Relaxed surfaces of Ca5Li2C6O20H4 (P21/c)

Miller indices refer to the conventional cell with roughly a = 26.4 Å, b = 4.9 Å, c = 6.3 Å, beta = 85.6°. A slab's termination, or an adsorbate's site, needn't be the most stable one. Unless it was free, the lattice is the bulk crystal's, which may come from another functional.

A (100) slab (12 C, 10 Ca, 8 H, 4 Li and 40 O atoms), relaxed in r2SCAN+rVV10:
74
Lattice="4.9216 0 0 0 6.1948 0 0 0 41.1925" pbc="T T F"
H 4.201 2.836 7.465
H 3.182 5.933 7.465
O 4.015 2.043 7.981
O 3.367 5.141 7.981
H 3.216 2.302 8.505
H 4.167 5.4 8.505
Li 0.245 1.571 9.557
Li 2.216 4.668 9.557
O 1.978 2.608 9.66
O 0.483 5.705 9.66
C 2.511 2.12 10.732
C 4.871 5.218 10.732
O 3.779 2.039 10.868
O 3.604 5.137 10.868
O 1.738 1.683 11.672
O 0.723 4.78 11.672
Ca 4.921 2.815 12.736
Ca 2.462 5.912 12.736
O 4.329 0.749 13.69
O 3.054 3.846 13.69
C 0.035 0.274 14.705
O 1.321 0.271 14.715
O 1.14 3.368 14.715
C 2.425 3.372 14.705
O 3.074 2.897 15.709
O 4.308 5.994 15.709
Ca 2.465 0.857 16.673
Ca 4.917 3.955 16.673
O 0.618 1.917 17.629
O 1.843 5.014 17.629
O 3.614 1.437 18.635
C 4.899 1.435 18.634
C 2.483 4.532 18.634
O 3.769 4.535 18.635
O 0.617 0.95 19.639
O 1.844 4.048 19.639
Ca 2.461 2.01 20.596
Ca 0 5.107 20.596
O 4.305 3.07 21.554
O 3.078 6.167 21.554
C 0.023 2.585 22.558
O 1.308 2.582 22.558
O 1.153 5.68 22.558
C 2.438 5.682 22.558
O 4.304 2.103 23.563
O 3.079 5.201 23.563
Ca 0.004 0.065 24.519
Ca 2.456 3.162 24.519
O 1.848 1.123 25.484
O 0.613 4.221 25.484
C 2.496 0.648 26.487
O 3.782 0.651 26.477
O 3.6 3.749 26.477
C 4.886 3.745 26.487
O 1.868 0.173 27.503
O 0.593 3.271 27.503
Ca 0.001 1.205 28.457
Ca 2.46 4.303 28.457
O 3.184 2.337 29.52
O 4.199 5.434 29.52
O 1.143 1.98 30.325
O 1.318 5.078 30.325
C 2.41 1.899 30.46
C 0.05 4.997 30.46
O 2.944 1.412 31.532
O 4.439 4.51 31.532
Li 4.677 2.449 31.636
Li 2.705 5.546 31.636
H 1.706 1.718 32.687
H 0.755 4.815 32.687
O 0.906 1.976 33.212
O 1.555 5.074 33.212
H 0.721 1.184 33.728
H 1.74 4.281 33.728

A (100) slab (24 C, 20 Ca, 16 H, 8 Li and 80 O atoms), relaxed in r2SCAN+rVV10 with the first 80 atoms held:
148
Lattice="4.9216 0 0 0 6.1948 0 0 0 68.1169" pbc="T T F"
O 0.617 0.949 19.64
O 1.844 4.046 19.64
Ca 2.461 2.01 20.596
Ca 0 5.107 20.596
O 4.305 3.071 21.553
O 3.078 6.168 21.553
C 0.02 2.591 22.552
O 1.297 2.59 22.552
O 1.164 5.687 22.552
C 2.441 5.689 22.552
O 4.304 2.113 23.551
O 3.078 5.21 23.551
Ca 0.002 0.076 24.507
Ca 2.458 3.174 24.507
O 1.846 1.137 25.469
O 0.615 4.234 25.469
C 2.487 0.663 26.468
O 3.765 0.662 26.462
O 3.618 3.759 26.462
C 4.896 3.76 26.468
O 1.857 0.192 27.475
O 0.604 3.29 27.475
Ca 4.916 1.232 28.429
Ca 2.466 4.329 28.429
O 3.161 2.353 29.488
O 4.222 5.451 29.488
O 1.143 1.971 30.308
O 1.318 5.069 30.308
C 2.407 1.913 30.431
C 0.054 5.01 30.431
O 2.952 1.438 31.495
O 4.431 4.536 31.495
Li 4.687 2.478 31.617
Li 2.696 5.576 31.617
H 1.702 1.699 32.633
H 0.758 4.796 32.633
O 0.946 2.021 33.178
O 1.514 5.118 33.178
H 0.661 1.254 33.682
H 1.799 4.352 33.682
H 3.122 1.678 34.434
H 4.26 4.775 34.434
O 3.407 0.911 34.939
O 3.975 4.009 34.939
H 4.163 1.233 35.484
H 3.219 4.331 35.484
Li 2.226 0.454 36.5
Li 0.235 3.551 36.5
O 0.491 1.494 36.622
O 1.97 4.591 36.622
C 4.868 1.019 37.686
C 2.515 4.117 37.686
O 3.604 0.961 37.809
O 3.779 4.058 37.809
O 0.7 0.579 38.629
O 1.761 3.676 38.629
Ca 2.455 1.7 39.687
Ca 0.005 4.798 39.687
O 4.318 2.74 40.642
O 3.064 5.837 40.642
C 0.026 2.269 41.649
C 2.435 5.367 41.649
O 1.304 2.27 41.655
O 1.157 5.367 41.655
O 4.306 1.796 42.648
O 3.076 4.893 42.648
Ca 2.463 2.856 43.609
Ca 4.919 5.953 43.609
O 1.843 0.819 44.566
O 0.617 3.917 44.566
C 2.48 0.341 45.565
O 3.758 0.342 45.565
O 3.625 3.44 45.565
C 4.902 3.438 45.565
O 0.617 2.959 46.564
O 1.844 6.056 46.564
Ca 0 0.922 47.521
Ca 2.461 4.02 47.521
O 3.078 1.983 48.477
O 4.305 5.081 48.477
H 4.205 2.824 7.464
H 3.178 5.921 7.464
O 4.017 2.032 7.98
O 3.365 5.13 7.98
H 3.217 2.291 8.504
H 4.165 5.388 8.504
Li 0.246 1.559 9.557
Li 2.215 4.656 9.557
O 1.978 2.596 9.66
O 0.483 5.693 9.66
C 2.511 2.109 10.732
C 4.871 5.206 10.732
O 3.779 2.026 10.867
O 3.603 5.124 10.867
O 1.737 1.673 11.672
O 0.724 4.77 11.672
Ca 4.92 2.807 12.736
Ca 2.462 5.904 12.736
O 4.33 0.74 13.689
O 3.052 3.838 13.689
C 0.036 0.267 14.705
O 1.322 0.262 14.716
O 1.139 3.36 14.716
C 2.425 3.364 14.705
O 3.074 2.891 15.709
O 4.309 5.989 15.709
Ca 2.466 0.853 16.673
Ca 4.917 3.95 16.673
O 0.619 1.913 17.629
O 1.842 5.01 17.629
O 3.614 1.436 18.635
C 4.899 1.432 18.634
C 2.483 4.53 18.634
O 3.768 4.533 18.635
O 1.153 1.496 49.482
C 2.439 1.5 49.482
C 0.022 4.597 49.482
O 1.307 4.594 49.482
O 3.079 1.02 50.488
O 4.303 4.117 50.488
Ca 0.005 2.08 51.443
Ca 2.456 5.177 51.443
O 0.613 0.041 52.408
O 1.848 3.138 52.408
C 2.497 2.665 53.411
O 3.783 2.67 53.401
O 3.6 5.767 53.401
C 4.885 5.763 53.411
O 1.869 2.192 54.428
O 0.591 5.289 54.428
Ca 2.46 0.125 55.381
Ca 0.001 3.223 55.381
O 4.198 1.259 56.445
O 3.184 4.357 56.445
O 1.318 0.906 57.25
O 1.143 4.003 57.25
C 0.05 0.823 57.385
C 2.411 3.921 57.385
O 4.439 0.336 58.457
O 2.944 3.434 58.457
Li 2.707 1.373 58.56
Li 4.676 4.471 58.56
H 0.756 0.641 59.613
H 1.704 3.739 59.613
O 1.556 0.9 60.137
O 0.905 3.997 60.137
H 1.744 0.108 60.653
H 0.717 3.206 60.653
